Relaxed structures: Fm-3m Pb(100) on Pm-3m RbCaF3(100)

8 cells of Pb(100) on 5 of RbCaF3(100), with [010] along [012]; the film is strained by +0.0% and +0.0% in the plane and +0.1% along its normal. The learned potential PET-MAD placed the film on the substrate, for up to three pairs of terminations. DFT then relaxed up to 6 Å on each side of the interface, with the rest of the substrate held and the rest of the film rigid, and the same atoms of each slab alone.

The interface (Ca25F75Pb40Rb25), relaxed in r2SCAN+rVV10:
165
Lattice="4.4376 8.8753 0 -8.8753 4.4376 0 0 0 46.08" pbc="T T F"
F -2.22 2.223 6.585
F -6.658 6.66 6.585
F -2.221 6.66 6.585
F 2.217 6.66 6.585
F -2.22 11.098 6.585
Rb -4.439 4.436 6.804
Rb -0.002 4.436 6.804
Rb -4.439 8.874 6.804
Rb -0.002 8.874 6.804
Rb 4.436 8.874 6.804
Ca -2.224 2.217 8.788
F -0.004 2.214 8.821
F -6.662 4.437 8.825
F -2.224 4.437 8.825
F 2.213 4.437 8.825
Ca -6.662 6.655 8.788
F -4.442 6.652 8.821
Ca -2.224 6.655 8.788
F -0.004 6.652 8.821
Ca 2.214 6.655 8.788
F -2.224 8.875 8.825
F 2.213 8.875 8.825
F -4.442 11.09 8.821
Ca -2.224 11.092 8.788
F -0.004 11.09 8.821
F -2.218 2.222 11.02
F -6.656 6.659 11.02
F -2.218 6.659 11.02
F 2.22 6.659 11.02
F -2.218 11.097 11.02
Rb -4.444 4.434 11.051
Rb -0.006 4.434 11.051
Rb -4.444 8.871 11.051
Rb -0.006 8.871 11.051
Rb 4.432 8.871 11.051
F -4.438 2.219 13.236
Ca -2.219 2.219 13.236
F 0 2.219 13.236
F -6.657 4.438 13.236
F -2.219 4.438 13.236
F 2.219 4.438 13.236
Ca -6.657 6.657 13.236
F -4.438 6.656 13.236
Ca -2.219 6.657 13.236
F 0 6.657 13.236
Ca 2.219 6.657 13.236
F -2.219 8.875 13.236
F 2.219 8.875 13.236
F -4.438 11.094 13.236
Ca -2.219 11.094 13.236
Rb 0 0 15.454
F -2.219 2.219 15.454
Rb -4.438 4.438 15.454
Rb 0 4.438 15.454
F -6.657 6.657 15.454
F -2.219 6.657 15.454
F 2.219 6.657 15.454
Rb -4.438 8.875 15.454
Rb 0 8.875 15.454
F -2.219 11.094 15.454
F -4.438 2.219 17.673
Ca -2.219 2.219 17.673
F 0 2.219 17.673
F -6.657 4.438 17.673
F -2.219 4.438 17.673
F 2.219 4.438 17.673
Ca -6.657 6.657 17.673
F -4.438 6.656 17.673
Ca -2.219 6.657 17.673
F 0 6.657 17.673
Ca 2.219 6.657 17.673
F -2.219 8.875 17.673
F 2.219 8.875 17.673
F -4.438 11.094 17.673
Ca -2.219 11.094 17.673
Rb 0 0 19.892
F -2.219 2.219 19.892
Rb -4.438 4.438 19.892
Rb 0 4.438 19.892
F -6.657 6.657 19.892
F -2.219 6.657 19.892
F 2.219 6.657 19.892
Rb -4.438 8.875 19.892
Rb 0 8.875 19.892
F -2.219 11.094 19.892
F -4.438 2.219 22.111
Ca -2.219 2.219 22.111
F 0 2.219 22.111
F -6.657 4.438 22.111
F -2.219 4.438 22.111
F 2.219 4.438 22.111
Ca -6.657 6.657 22.111
F -4.438 6.656 22.111
Ca -2.219 6.657 22.111
F 0 6.657 22.111
Ca 2.219 6.657 22.111
F -2.219 8.875 22.111
F 2.219 8.875 22.111
F -4.438 11.094 22.111
Ca -2.219 11.094 22.111
F -2.206 2.239 24.329
Rb -4.427 4.448 24.342
Rb -0.001 4.428 24.348
Rb -8.862 4.457 24.333
F -2.176 6.615 24.323
F 2.289 6.633 24.346
F -6.688 6.723 24.321
Rb -4.436 8.864 24.334
Rb -0.01 8.874 24.345
F -2.305 11.079 24.325
F -6.657 4.434 26.364
F -4.435 6.666 26.361
F -2.212 8.881 26.411
F 0.006 11.088 26.41
Ca -2.216 2.218 26.491
F -0.001 2.192 26.463
F -2.195 4.439 26.534
Ca -6.653 6.652 26.482
Ca -2.218 6.663 26.485
F 0.008 6.698 26.481
Ca 2.22 6.665 26.508
F 2.235 8.876 26.48
Ca -2.204 11.097 26.481
F 2.184 4.445 26.566
F -4.432 11.071 26.708
Pb 0.292 8.236 29.543
Pb -4.212 10.511 29.545
Pb -0.801 0.465 29.56
Pb 1.419 4.866 29.584
Pb -5.178 2.676 29.714
Pb -1.889 3.902 29.659
Pb -3.072 7.254 29.795
Pb -6.376 5.988 29.851
Pb 0.191 2.553 32.001
Pb -4.152 4.782 32.007
Pb -0.816 5.946 31.985
Pb 2.456 7.033 31.954
Pb -5.333 8.176 32.029
Pb -1.913 9.288 32.012
Pb 1.399 10.298 31.951
Pb -3.105 12.532 31.992
Pb -0.801 0.513 34.618
Pb -5.238 2.732 34.618
Pb -1.91 3.841 34.618
Pb 1.418 4.951 34.618
Pb -6.348 6.06 34.618
Pb -3.019 7.17 34.618
Pb 0.309 8.279 34.618
Pb -4.129 10.498 34.618
Pb -3.021 1.619 37.181
Pb 0.307 2.728 37.181
Pb -7.458 3.838 37.181
Pb -4.13 4.947 37.181
Pb -0.802 6.057 37.181
Pb 2.526 7.166 37.181
Pb -5.24 8.275 37.181
Pb -1.911 9.385 37.181
Pb -0.801 0.512 39.552
Pb -5.238 2.731 39.552
Pb -1.91 3.84 39.552
Pb 1.418 4.949 39.552
Pb -6.348 6.059 39.552
Pb -3.019 7.168 39.552
Pb 0.309 8.278 39.552
Pb -4.129 10.496 39.552

The strained slab of Fm-3m Pb(100) alone (Pb40), relaxed in r2SCAN+rVV10:
40
Lattice="4.4376 8.8753 0 -8.8753 4.4376 0 0 0 23.04" pbc="T T F"
Pb -0.821 0.448 6.571
Pb -5.259 2.667 6.571
Pb -1.931 3.776 6.571
Pb 1.397 4.886 6.571
Pb -6.368 5.995 6.572
Pb -3.04 7.104 6.571
Pb 0.288 8.214 6.571
Pb -4.15 10.433 6.572
Pb -3.046 1.546 8.88
Pb 0.282 2.656 8.88
Pb -7.484 3.765 8.88
Pb -4.156 4.873 8.881
Pb -0.828 5.984 8.881
Pb 2.501 7.092 8.881
Pb -5.265 8.202 8.88
Pb -1.937 9.312 8.88
Pb -0.821 0.448 11.512
Pb -5.258 2.667 11.512
Pb -1.93 3.776 11.512
Pb 1.398 4.886 11.512
Pb -6.367 5.995 11.512
Pb -3.039 7.105 11.512
Pb 0.289 8.214 11.512
Pb -4.149 10.433 11.512
Pb -3.041 1.554 14.075
Pb 0.288 2.664 14.075
Pb -7.478 3.773 14.075
Pb -4.15 4.882 14.075
Pb -0.822 5.992 14.075
Pb 2.506 7.101 14.075
Pb -5.26 8.21 14.075
Pb -1.931 9.32 14.075
Pb -0.82 0.447 16.446
Pb -5.258 2.666 16.446
Pb -1.93 3.775 16.446
Pb 1.399 4.885 16.446
Pb -6.367 5.994 16.446
Pb -3.039 7.103 16.446
Pb 0.289 8.213 16.446
Pb -4.149 10.432 16.446

The interface (Ca25F75Pb40Rb25), relaxed in r2SCAN+rVV10:
165
Lattice="4.4376 8.8753 0 -8.8753 4.4376 0 0 0 46.08" pbc="T T F"
Ca -2.222 2.218 6.666
F -0.003 2.216 6.661
F -6.664 4.437 6.656
F -2.227 4.437 6.656
F 2.211 4.437 6.656
Ca -6.66 6.655 6.666
F -4.441 6.654 6.661
Ca -2.222 6.655 6.666
F -0.003 6.654 6.661
Ca 2.216 6.655 6.666
F -2.227 8.875 6.656
F 2.211 8.875 6.656
F -4.441 11.091 6.661
Ca -2.222 11.093 6.666
F -0.003 11.091 6.661
F -2.218 2.219 8.824
Rb -4.441 4.438 8.803
Rb -0.003 4.438 8.803
F -6.655 6.656 8.824
F -2.218 6.656 8.824
F 2.22 6.656 8.824
Rb -4.441 8.875 8.803
Rb -0.003 8.875 8.803
Rb 4.434 8.875 8.803
F -2.218 11.094 8.824
F -4.438 2.219 11.046
Ca -2.219 2.219 11.046
F 0 2.219 11.046
F -6.657 4.438 11.046
F -2.219 4.438 11.046
F 2.219 4.438 11.046
Ca -6.657 6.657 11.046
F -4.438 6.656 11.046
Ca -2.219 6.657 11.046
F 0 6.657 11.046
Ca 2.219 6.657 11.046
F -2.219 8.875 11.046
F 2.219 8.875 11.046
F -4.438 11.094 11.046
Ca -2.219 11.094 11.046
Rb 0 0 13.265
F -2.219 2.219 13.265
Rb -4.438 4.438 13.265
Rb 0 4.438 13.265
F -6.657 6.657 13.265
F -2.219 6.657 13.265
F 2.219 6.657 13.265
Rb -4.438 8.875 13.265
Rb 0 8.875 13.265
F -2.219 11.094 13.265
F -4.438 2.219 15.484
Ca -2.219 2.219 15.484
F 0 2.219 15.484
F -6.657 4.438 15.484
F -2.219 4.438 15.484
F 2.219 4.438 15.484
Ca -6.657 6.657 15.484
F -4.438 6.656 15.484
Ca -2.219 6.657 15.484
F 0 6.657 15.484
Ca 2.219 6.657 15.484
F -2.219 8.875 15.484
F 2.219 8.875 15.484
F -4.438 11.094 15.484
Ca -2.219 11.094 15.484
Rb 0 0 17.703
F -2.219 2.219 17.703
Rb -4.438 4.438 17.703
Rb 0 4.438 17.703
F -6.657 6.657 17.703
F -2.219 6.657 17.703
F 2.219 6.657 17.703
Rb -4.438 8.875 17.703
Rb 0 8.875 17.703
F -2.219 11.094 17.703
F -4.438 2.219 19.922
Ca -2.219 2.219 19.922
F 0 2.219 19.922
F -6.657 4.438 19.922
F -2.219 4.438 19.922
F 2.219 4.438 19.922
Ca -6.657 6.657 19.922
F -4.438 6.656 19.922
Ca -2.219 6.657 19.922
F 0 6.657 19.922
Ca 2.219 6.657 19.922
F -2.219 8.875 19.922
F 2.219 8.875 19.922
F -4.438 11.094 19.922
Ca -2.219 11.094 19.922
Rb 0 0.004 22.1
F -2.151 2.2 22.13
Rb -4.437 4.44 22.108
Rb 0.006 4.442 22.104
F 2.21 6.638 22.138
F -6.726 6.691 22.136
F -2.183 6.734 22.135
Rb -4.438 8.879 22.098
Rb 0.004 8.872 22.106
F -2.238 11.024 22.134
F -6.673 4.426 24.205
F -2.2 4.453 24.201
F -4.448 6.686 24.198
F 0.016 11.08 24.217
Ca -2.205 2.236 24.35
F 2.263 8.887 24.311
F -4.424 11.035 24.329
F 0.002 2.218 24.441
F 2.167 4.429 24.379
Ca -6.665 6.642 24.362
Ca -2.232 6.67 24.359
F -0.007 6.693 24.366
Ca 2.223 6.657 24.37
Ca -2.201 11.084 24.358
F -2.2 8.876 24.456
Rb -4.442 4.436 26.277
Rb -0.098 4.512 26.333
Rb -4.515 8.807 26.329
Rb 0.129 8.948 26.334
Rb -4.38 13.204 26.332
F 2.264 6.741 26.547
F -2.35 2.377 26.561
F -6.497 6.498 26.572
F -2.392 6.497 26.567
F -2.08 11.251 26.571
Pb -6.552 5.689 29.433
Pb -3.231 6.528 29.444
Pb -1.279 11.227 29.433
Pb -2.38 3.206 29.453
Pb 1.09 4.381 29.833
Pb -0.11 7.762 29.831
Pb 3.267 8.941 29.825
Pb -4.417 10.014 29.827
Pb -4.474 4.439 31.904
Pb -0.034 2.217 32.028
Pb -1.229 5.488 31.977
Pb 2.181 6.659 31.994
Pb -5.52 7.682 31.972
Pb -2.263 8.883 32.033
Pb 1.012 10.071 31.978
Pb -3.279 12.27 31.97
Pb -2.257 3.338 34.601
Pb 1.071 4.447 34.601
Pb -6.695 5.556 34.601
Pb -3.367 6.666 34.601
Pb -0.039 7.775 34.601
Pb 3.29 8.885 34.601
Pb -4.476 9.994 34.601
Pb -1.148 11.103 34.601
Pb -0.04 2.225 37.164
Pb -4.478 4.444 37.164
Pb -1.149 5.553 37.164
Pb 2.179 6.662 37.164
Pb -5.587 7.772 37.164
Pb -2.259 8.881 37.164
Pb 1.069 9.991 37.164
Pb -3.368 12.209 37.164
Pb -2.257 3.336 39.535
Pb 1.071 4.446 39.535
Pb -6.695 5.555 39.535
Pb -3.367 6.665 39.535
Pb -0.039 7.774 39.535
Pb 3.29 8.883 39.535
Pb -4.476 9.993 39.535
Pb -1.148 11.102 39.535
